Relaxed structures from a DFT study of these cases:
- SiH4 adsorbed on bare Si0.5Ge0.5(100), with buckled dimers (p(2×2))
- the reaction SiH4 → SiH3* + H* on bare Si0.5Ge0.5(100), with buckled dimers (p(2×2))

They can include metastable forms and reference structures, such as a clean host or a free molecule. Learned potentials proposed many of the starting structures, and made any amorphous part.

A slab (Ge28H20Si29), relaxed in r2SCAN+rVV10 with the first 32 atoms held:
77
Lattice="11.0667 0 0 0 11.0667 0 0 0 27.5" pbc="T T F"
H 3.598 0.842 6.015
H 9.121 0.841 6.006
H 4.704 1.916 6.021
H 10.257 1.954 6.036
H 0.807 3.582 6.037
H 6.372 3.599 6.017
H 1.93 4.685 6.029
H 7.483 4.721 6.046
H 9.133 6.326 6.044
H 3.584 6.371 6
H 4.724 7.488 6.036
H 10.237 7.505 6.044
H 0.831 9.102 6.049
H 6.342 9.119 6.042
H 1.928 10.234 6.017
H 7.467 10.225 6.018
Ge 2.767 0 6.959
Ge 8.3 0 6.959
Si 0 2.767 6.959
Ge 5.533 2.767 6.959
Ge 2.767 5.533 6.959
Si 8.3 5.533 6.959
Si 0 8.3 6.959
Si 5.533 8.3 6.959
Si 1.383 1.383 8.343
Ge 6.917 1.383 8.343
Si 4.15 4.15 8.343
Ge 9.683 4.15 8.343
Si 1.383 6.917 8.343
Si 6.917 6.917 8.343
Ge 4.15 9.683 8.343
Ge 9.683 9.683 8.343
Si 2.711 2.826 9.674
Si 0.041 5.518 9.698
Ge 5.543 5.519 9.723
Ge 2.772 8.255 9.738
Si 8.244 8.323 9.688
Si 5.542 11.062 9.717
Ge 0.006 0.033 9.763
Ge 8.348 2.72 9.789
Ge 4.094 1.399 10.981
Ge 9.642 6.901 10.97
Si 1.412 9.673 11.042
Si 1.35 4.145 11.138
Si 6.949 4.14 11.059
Si 9.732 1.384 11.241
Ge 4.185 6.905 11.228
Ge 6.895 9.692 11.176
Si 2.759 11.05 12.349
Ge 5.529 2.777 12.404
Si 8.269 5.543 12.361
Ge 11.038 8.314 12.364
Si 0.041 2.766 12.583
Ge 2.716 5.507 12.617
Si 5.538 8.321 12.639
Ge 8.349 11.059 12.658
Si 1.51 1.331 13.822
Ge 9.607 4.203 13.878
Si 7.033 6.919 13.858
Si 9.69 9.512 13.94
Si 4.045 9.738 13.851
Ge 6.972 1.529 14.03
Ge 4.065 4.012 14.031
Ge 1.442 7.102 13.999
Si 4.842 0.706 14.636
Si 6.175 4.889 14.64
Si 10.387 6.314 14.648
Si 0.626 10.431 14.764
Ge 3.115 2.206 15.503
Ge 7.862 3.351 15.521
Ge 8.687 7.856 15.468
Ge 2.419 8.854 15.526
H 10.704 2.204 16.238
H 8.972 0.426 16.397
H 0.261 10.936 16.462
Si 10.269 0.946 16.868
H 10.374 0.973 18.344

A slab (Ge28H20Si29), relaxed in r2SCAN+rVV10 with the first 32 atoms held:
77
Lattice="11.0667 0 0 0 11.0667 0 0 0 27.5" pbc="T T F"
H 3.598 0.842 6.015
H 9.121 0.841 6.006
H 4.704 1.916 6.021
H 10.257 1.954 6.036
H 0.807 3.582 6.037
H 6.372 3.599 6.017
H 1.93 4.685 6.029
H 7.483 4.721 6.046
H 9.133 6.326 6.044
H 3.584 6.371 6
H 4.724 7.488 6.036
H 10.237 7.505 6.044
H 0.831 9.102 6.049
H 6.342 9.119 6.042
H 1.928 10.234 6.017
H 7.467 10.225 6.018
Ge 2.767 0 6.959
Ge 8.3 0 6.959
Si 0 2.767 6.959
Ge 5.533 2.767 6.959
Ge 2.767 5.533 6.959
Si 8.3 5.533 6.959
Si 0 8.3 6.959
Si 5.533 8.3 6.959
Si 1.383 1.383 8.343
Ge 6.917 1.383 8.343
Si 4.15 4.15 8.343
Ge 9.683 4.15 8.343
Si 1.383 6.917 8.343
Si 6.917 6.917 8.343
Ge 4.15 9.683 8.343
Ge 9.683 9.683 8.343
Si 2.711 2.825 9.673
Si 0.043 5.524 9.702
Ge 5.542 5.518 9.722
Ge 2.77 8.256 9.743
Si 8.241 8.324 9.683
Si 5.54 11.061 9.719
Ge 0.008 0.037 9.76
Ge 8.349 2.717 9.79
Ge 4.104 1.412 10.985
Ge 9.652 6.929 10.969
Si 1.424 9.698 11.044
Si 1.35 4.137 11.138
Si 6.96 4.151 11.055
Si 9.731 1.374 11.242
Ge 4.178 6.893 11.23
Ge 6.886 9.678 11.176
Si 8.289 5.553 12.345
Ge 5.554 2.777 12.405
Ge 0.007 8.334 12.369
Si 2.778 11.061 12.365
Si 0.04 2.758 12.582
Ge 2.724 5.48 12.626
Si 5.541 8.291 12.641
Ge 8.352 11.032 12.65
Si 1.484 1.32 13.849
Ge 9.578 4.185 13.846
Si 7.028 6.873 13.859
Si 4.039 9.696 13.855
Ge 6.977 1.496 14.019
Ge 4.071 3.978 14.046
Ge 1.392 7.072 13.957
Si 9.644 9.483 13.983
Si 4.861 0.651 14.641
Si 6.196 4.828 14.639
Si 0.644 10.339 14.599
Si 10.4 6.218 14.806
Ge 3.144 2.154 15.513
Ge 7.897 3.293 15.519
Ge 8.641 7.822 15.518
Ge 2.363 8.828 15.475
H 0.31 3.369 16.362
H 2.05 5.129 16.522
H 10.769 5.711 16.528
Si 0.736 4.638 16.977
H 0.612 4.63 18.452

A slab (Ge28H20Si29), relaxed in r2SCAN+rVV10 with the first 32 atoms held:
77
Lattice="11.0667 0 0 0 11.0667 0 0 0 27.5" pbc="T T F"
H 3.598 0.842 6.015
H 9.121 0.841 6.006
H 4.704 1.916 6.021
H 10.257 1.954 6.036
H 0.807 3.582 6.037
H 6.372 3.599 6.017
H 1.93 4.685 6.029
H 7.483 4.721 6.046
H 9.133 6.326 6.044
H 3.584 6.371 6
H 4.724 7.488 6.036
H 10.237 7.505 6.044
H 0.831 9.102 6.049
H 6.342 9.119 6.042
H 1.928 10.234 6.017
H 7.467 10.225 6.018
Ge 2.767 0 6.959
Ge 8.3 0 6.959
Si 0 2.767 6.959
Ge 5.533 2.767 6.959
Ge 2.767 5.533 6.959
Si 8.3 5.533 6.959
Si 0 8.3 6.959
Si 5.533 8.3 6.959
Si 1.383 1.383 8.343
Ge 6.917 1.383 8.343
Si 4.15 4.15 8.343
Ge 9.683 4.15 8.343
Si 1.383 6.917 8.343
Si 6.917 6.917 8.343
Ge 4.15 9.683 8.343
Ge 9.683 9.683 8.343
Si 2.712 2.826 9.674
Si 0.044 5.524 9.701
Ge 5.543 5.518 9.723
Ge 2.77 8.257 9.742
Si 8.243 8.324 9.689
Si 5.539 11.055 9.714
Ge 0.007 0.031 9.765
Ge 8.351 2.717 9.785
Ge 4.088 1.384 10.976
Ge 9.637 6.904 10.974
Si 6.943 4.127 11.05
Si 1.358 4.153 11.14
Si 1.408 9.673 11.054
Si 9.736 1.386 11.239
Ge 4.187 6.909 11.229
Ge 6.891 9.689 11.178
Si 8.266 5.534 12.346
Ge 5.517 2.758 12.379
Ge 11.039 8.316 12.392
Si 2.751 11.048 12.367
Ge 8.336 0.004 12.649
Si 0.041 2.781 12.576
Ge 2.737 5.502 12.628
Si 5.543 8.312 12.648
Si 1.502 1.373 13.846
Si 7.052 6.892 13.839
Ge 9.605 4.207 13.87
Si 4.058 9.747 13.858
Ge 6.983 1.554 14.023
Ge 4.13 3.991 13.981
Ge 1.446 7.087 14.02
Si 9.646 9.538 13.979
Si 4.861 0.723 14.634
Si 0.641 10.412 14.603
Si 10.383 6.311 14.653
Si 6.181 4.927 14.804
Ge 3.151 2.237 15.509
Ge 8.665 7.84 15.468
Ge 2.366 8.917 15.478
Ge 7.933 3.305 15.575
H 5.159 7.758 16.207
H 5.831 5.439 16.496
H 3.468 5.966 16.537
Si 4.781 6.521 16.911
H 4.971 6.613 18.376

A slab (Ge28H20Si29), relaxed in r2SCAN+rVV10 with the first 32 atoms held:
77
Lattice="11.0667 0 0 0 11.0667 0 0 0 27.5" pbc="T T F"
H 3.598 0.842 6.015
H 9.121 0.841 6.006
H 4.704 1.916 6.021
H 10.257 1.954 6.036
H 0.807 3.582 6.037
H 6.372 3.599 6.017
H 1.93 4.685 6.029
H 7.483 4.721 6.046
H 9.133 6.326 6.044
H 3.584 6.371 6
H 4.724 7.488 6.036
H 10.237 7.505 6.044
H 0.831 9.102 6.049
H 6.342 9.119 6.042
H 1.928 10.234 6.017
H 7.467 10.225 6.018
Ge 2.767 0 6.959
Ge 8.3 0 6.959
Si 0 2.767 6.959
Ge 5.533 2.767 6.959
Ge 2.767 5.533 6.959
Si 8.3 5.533 6.959
Si 0 8.3 6.959
Si 5.533 8.3 6.959
Si 1.383 1.383 8.343
Ge 6.917 1.383 8.343
Si 4.15 4.15 8.343
Ge 9.683 4.15 8.343
Si 1.383 6.917 8.343
Si 6.917 6.917 8.343
Ge 4.15 9.683 8.343
Ge 9.683 9.683 8.343
Si 2.712 2.826 9.674
Si 0.044 5.525 9.701
Ge 5.543 5.519 9.723
Ge 2.77 8.257 9.742
Si 8.242 8.324 9.688
Si 5.539 11.055 9.713
Ge 0.007 0.032 9.765
Ge 8.351 2.717 9.785
Ge 4.09 1.387 10.976
Si 6.945 4.129 11.05
Ge 9.639 6.907 10.974
Si 1.357 4.153 11.139
Si 1.41 9.675 11.052
Si 9.735 1.385 11.239
Ge 4.186 6.907 11.229
Ge 6.89 9.688 11.177
Si 8.268 5.536 12.345
Ge 5.518 2.762 12.378
Ge 11.041 8.32 12.391
Si 2.753 11.051 12.365
Ge 8.334 0.003 12.648
Si 0.04 2.781 12.575
Ge 2.735 5.502 12.628
Si 5.541 8.311 12.647
Si 1.501 1.371 13.844
Si 7.05 6.892 13.838
Ge 9.601 4.202 13.871
Si 4.053 9.743 13.858
Ge 6.978 1.55 14.019
Ge 4.126 3.991 13.982
Ge 1.442 7.085 14.017
Si 9.643 9.538 13.978
Si 4.856 0.718 14.631
Si 0.636 10.411 14.602
Si 10.378 6.306 14.652
Si 6.179 4.926 14.802
Ge 3.148 2.235 15.507
Ge 8.664 7.839 15.466
Ge 2.36 8.914 15.477
Ge 7.928 3.301 15.572
H 5.167 7.763 16.207
H 5.836 5.444 16.5
H 3.475 5.975 16.551
Si 4.792 6.528 16.917
H 4.987 6.626 18.381

A slab (Ge28H20Si29), relaxed in r2SCAN+rVV10 with the first 32 atoms held:
77
Lattice="11.0667 0 0 0 11.0667 0 0 0 27.5" pbc="T T F"
H 3.598 0.842 6.015
H 9.121 0.841 6.006
H 4.704 1.916 6.021
H 10.257 1.954 6.036
H 0.807 3.582 6.037
H 6.372 3.599 6.017
H 1.93 4.685 6.029
H 7.483 4.721 6.046
H 9.133 6.326 6.044
H 3.584 6.371 6
H 4.724 7.488 6.036
H 10.237 7.505 6.044
H 0.831 9.102 6.049
H 6.342 9.119 6.042
H 1.928 10.234 6.017
H 7.467 10.225 6.018
Ge 2.767 0 6.959
Ge 8.3 0 6.959
Si 0 2.767 6.959
Ge 5.533 2.767 6.959
Ge 2.767 5.533 6.959
Si 8.3 5.533 6.959
Si 0 8.3 6.959
Si 5.533 8.3 6.959
Si 1.383 1.383 8.343
Ge 6.917 1.383 8.343
Si 4.15 4.15 8.343
Ge 9.683 4.15 8.343
Si 1.383 6.917 8.343
Si 6.917 6.917 8.343
Ge 4.15 9.683 8.343
Ge 9.683 9.683 8.343
Si 2.712 2.825 9.673
Si 0.043 5.524 9.702
Ge 5.542 5.518 9.722
Ge 2.77 8.256 9.743
Si 8.241 8.324 9.683
Si 5.54 11.061 9.719
Ge 0.008 0.037 9.76
Ge 8.349 2.717 9.79
Ge 4.104 1.411 10.986
Ge 9.652 6.927 10.968
Si 1.424 9.698 11.044
Si 1.351 4.137 11.138
Si 6.96 4.151 11.055
Si 9.732 1.375 11.242
Ge 4.178 6.893 11.23
Ge 6.887 9.678 11.176
Si 8.289 5.552 12.346
Ge 5.553 2.778 12.405
Ge 0.006 8.332 12.367
Si 2.779 11.06 12.366
Si 0.041 2.759 12.583
Ge 2.724 5.481 12.628
Si 5.542 8.29 12.641
Ge 8.353 11.033 12.65
Ge 9.58 4.186 13.849
Si 1.486 1.322 13.85
Si 7.03 6.874 13.859
Si 4.041 9.696 13.855
Ge 6.978 1.496 14.019
Ge 4.074 3.979 14.046
Ge 1.391 7.073 13.956
Si 9.647 9.484 13.981
Si 4.862 0.651 14.641
Si 6.199 4.829 14.642
Si 0.646 10.341 14.599
Si 10.4 6.22 14.808
Ge 3.146 2.155 15.514
Ge 7.9 3.292 15.523
Ge 8.642 7.825 15.516
Ge 2.364 8.828 15.473
H 0.296 3.362 16.401
H 2.036 5.126 16.536
H 10.757 5.708 16.53
Si 0.722 4.641 16.997
H 0.595 4.655 18.472

A slab (Ge28H20Si29), relaxed in r2SCAN+rVV10 with the first 32 atoms held:
77
Lattice="11.0667 0 0 0 11.0667 0 0 0 27.5" pbc="T T F"
H 3.598 0.842 6.015
H 9.121 0.841 6.006
H 4.704 1.916 6.021
H 10.257 1.954 6.036
H 0.807 3.582 6.037
H 6.372 3.599 6.017
H 1.93 4.685 6.029
H 7.483 4.721 6.046
H 9.133 6.326 6.044
H 3.584 6.371 6
H 4.724 7.488 6.036
H 10.237 7.505 6.044
H 0.831 9.102 6.049
H 6.342 9.119 6.042
H 1.928 10.234 6.017
H 7.467 10.225 6.018
Ge 2.767 0 6.959
Ge 8.3 0 6.959
Si 0 2.767 6.959
Ge 5.533 2.767 6.959
Ge 2.767 5.533 6.959
Si 8.3 5.533 6.959
Si 0 8.3 6.959
Si 5.533 8.3 6.959
Si 1.383 1.383 8.343
Ge 6.917 1.383 8.343
Si 4.15 4.15 8.343
Ge 9.683 4.15 8.343
Si 1.383 6.917 8.343
Si 6.917 6.917 8.343
Ge 4.15 9.683 8.343
Ge 9.683 9.683 8.343
Si 2.712 2.825 9.675
Si 0.045 5.525 9.702
Ge 5.543 5.518 9.723
Ge 2.771 8.258 9.742
Si 8.243 8.323 9.69
Si 5.539 11.053 9.713
Ge 0.005 0.034 9.764
Ge 8.35 2.719 9.784
Ge 4.087 1.381 10.977
Ge 9.639 6.904 10.977
Si 1.408 9.676 11.049
Si 6.944 4.127 11.051
Si 1.359 4.154 11.14
Si 9.734 1.387 11.24
Ge 4.186 6.908 11.229
Ge 6.89 9.688 11.179
Si 8.269 5.533 12.349
Ge 5.517 2.753 12.376
Ge 11.042 8.322 12.388
Si 2.749 11.046 12.369
Ge 8.332 0.007 12.649
Si 0.039 2.785 12.576
Ge 2.738 5.503 12.631
Si 5.542 8.31 12.649
Si 1.503 1.38 13.845
Si 7.055 6.89 13.84
Ge 9.6 4.203 13.878
Si 4.053 9.743 13.861
Ge 6.978 1.553 14.026
Ge 4.138 3.986 13.972
Ge 1.436 7.09 14.015
Si 9.647 9.543 13.973
Si 4.857 0.719 14.635
Si 0.631 10.429 14.608
Si 10.376 6.309 14.653
Si 6.187 4.922 14.821
H 4.166 6.91 15.315
Ge 3.152 2.24 15.506
Ge 8.67 7.848 15.467
Ge 2.351 8.921 15.48
Ge 7.936 3.296 15.589
H 5.771 5.478 16.457
Si 4.683 6.607 16.654
H 5.44 7.711 17.275
H 3.698 5.953 17.54

A slab (Ge28H20Si29), relaxed in r2SCAN+rVV10 with the first 32 atoms held:
77
Lattice="11.0667 0 0 0 11.0667 0 0 0 27.5" pbc="T T F"
H 3.598 0.842 6.015
H 9.121 0.841 6.005
H 4.704 1.916 6.021
H 10.257 1.954 6.036
H 0.807 3.582 6.037
H 6.372 3.599 6.017
H 1.93 4.685 6.029
H 7.483 4.721 6.046
H 9.133 6.326 6.044
H 3.584 6.371 6
H 4.724 7.489 6.036
H 10.237 7.505 6.044
H 0.831 9.102 6.049
H 6.342 9.119 6.042
H 1.928 10.234 6.017
H 7.467 10.225 6.018
Ge 2.767 0 6.959
Ge 8.3 0 6.959
Si 0 2.767 6.959
Ge 5.533 2.767 6.959
Ge 2.767 5.533 6.959
Si 8.3 5.533 6.959
Si 0 8.3 6.959
Si 5.533 8.3 6.959
Si 1.383 1.383 8.343
Ge 6.917 1.383 8.343
Si 4.15 4.15 8.343
Ge 9.683 4.15 8.343
Si 1.383 6.917 8.343
Si 6.917 6.917 8.343
Ge 4.15 9.683 8.343
Ge 9.683 9.683 8.343
Si 2.709 2.827 9.669
Si 0.043 5.524 9.703
Ge 5.545 5.524 9.719
Ge 2.771 8.256 9.742
Si 8.243 8.323 9.688
Si 5.54 11.062 9.718
Ge 0.005 0.03 9.763
Ge 8.348 2.717 9.789
Ge 4.107 1.42 10.977
Ge 9.654 6.924 10.978
Si 1.425 9.691 11.048
Si 1.348 4.137 11.136
Si 6.963 4.16 11.051
Si 9.725 1.367 11.241
Ge 4.184 6.898 11.23
Ge 6.887 9.679 11.177
Si 2.783 11.061 12.348
Ge 5.562 2.788 12.384
Si 8.296 5.548 12.361
Ge 0.005 8.323 12.392
Si 0.042 2.745 12.573
Ge 2.739 5.472 12.616
Si 5.539 8.301 12.651
Ge 8.337 11.038 12.661
Si 1.491 1.317 13.836
Si 4.024 9.721 13.839
Ge 9.593 4.146 13.877
Si 7.025 6.873 13.867
Ge 6.923 1.515 13.977
Ge 4.067 3.96 14.034
Ge 1.442 7.043 14.002
Si 9.647 9.497 13.992
Si 6.185 4.82 14.634
Si 0.652 10.344 14.6
Si 10.399 6.233 14.656
Si 4.863 0.615 14.805
Ge 7.863 3.268 15.523
Ge 8.701 7.77 15.473
Ge 2.385 8.847 15.473
Ge 3.082 2.2 15.552
H 5.849 8.838 16.289
H 5.208 0.101 16.508
H 7.565 10.624 16.513
Si 6.258 10.095 16.938
H 6.113 10.054 18.411
